Relaxed point defects in ZrTiC (F-43m)

Each is one defect in a periodic cell, named by the atoms that it adds and removes. Nearby atoms may have rearranged, and its site needn't be the most stable one. Unless it was free, the lattice is the bulk crystal's, which may come from another functional.

One C vacancy (C23Ti24Zr24), relaxed in r2SCAN:
71
Lattice="9.0676 -4.5338 4.5338 18.1352 0 0 13.6014 -4.5338 18.1352" pbc="T T T"
Zr 7.977 -1.097 1.106
Zr 17.041 -1.094 1.102
C 10.245 -1.169 1.182
Ti 12.368 -1.234 1.235
C 19.313 -1.174 1.181
Ti 12.369 -3.298 3.3
Ti 10.31 -1.229 3.305
Ti 19.323 -1.226 3.309
Zr 7.977 -3.425 3.44
Zr 17.042 -3.435 3.437
C 19.313 -3.356 3.359
C 10.245 -3.349 3.367
C 12.429 -1.173 3.361
Zr 5.639 -1.106 3.427
Zr 14.701 -1.1 3.434
Zr 19.253 -3.412 5.627
C 7.894 -3.351 5.708
Zr 10.187 -3.44 5.656
C 16.96 -3.362 5.714
Ti 14.822 -3.319 5.776
Ti 23.889 -3.29 5.75
Ti 16.892 -3.306 7.838
Ti 25.959 -3.295 7.825
C 14.78 -3.356 7.895
C 23.846 -3.358 7.887
Zr 12.494 -3.434 7.96
Zr 21.572 -3.427 7.971
C 14.779 -5.706 10.244
C 23.846 -5.714 10.244
Zr 21.572 -5.631 10.173
Zr 30.63 -5.642 10.167
C 12.428 -3.357 10.245
Zr 14.692 -3.441 10.159
C 21.498 -3.354 10.247
Zr 23.773 -3.434 10.168
Ti 16.891 -5.761 10.297
Ti 25.96 -5.778 10.304
Ti 10.308 -3.319 10.286
Ti 19.372 -3.297 10.301
Ti 14.829 -5.766 12.359
Ti 23.899 -5.777 12.369
C 16.958 -5.708 12.424
C 26.028 -5.712 12.426
C 10.248 -3.362 12.427
C 19.312 -3.354 12.426
Ti 12.37 -3.307 12.356
Ti 21.438 -3.296 12.371
Zr 19.239 -5.628 12.501
Zr 28.31 -5.63 12.512
Zr 17.034 -3.433 12.501
Zr 26.107 -3.435 12.51
Zr 17.034 -5.631 14.701
Zr 26.107 -5.63 14.703
Ti 21.435 -5.777 14.828
Ti 30.509 -5.767 14.84
C 19.309 -5.717 14.775
C 28.386 -5.701 14.781
Ti 19.37 -5.779 16.89
Ti 28.439 -5.769 16.902
C 21.493 -5.713 16.959
C 30.563 -5.705 16.962
Zr 23.769 -5.629 17.038
Zr 32.84 -5.628 17.044
Zr 28.303 -7.968 19.237
C 26.026 -7.89 19.312
C 35.095 -7.89 19.315
Zr 37.365 -7.945 19.255
Ti 16.909 -5.759 19.331
Ti 23.903 -7.83 19.374
Ti 32.985 -7.818 19.384
Ti 35.044 -7.873 21.444
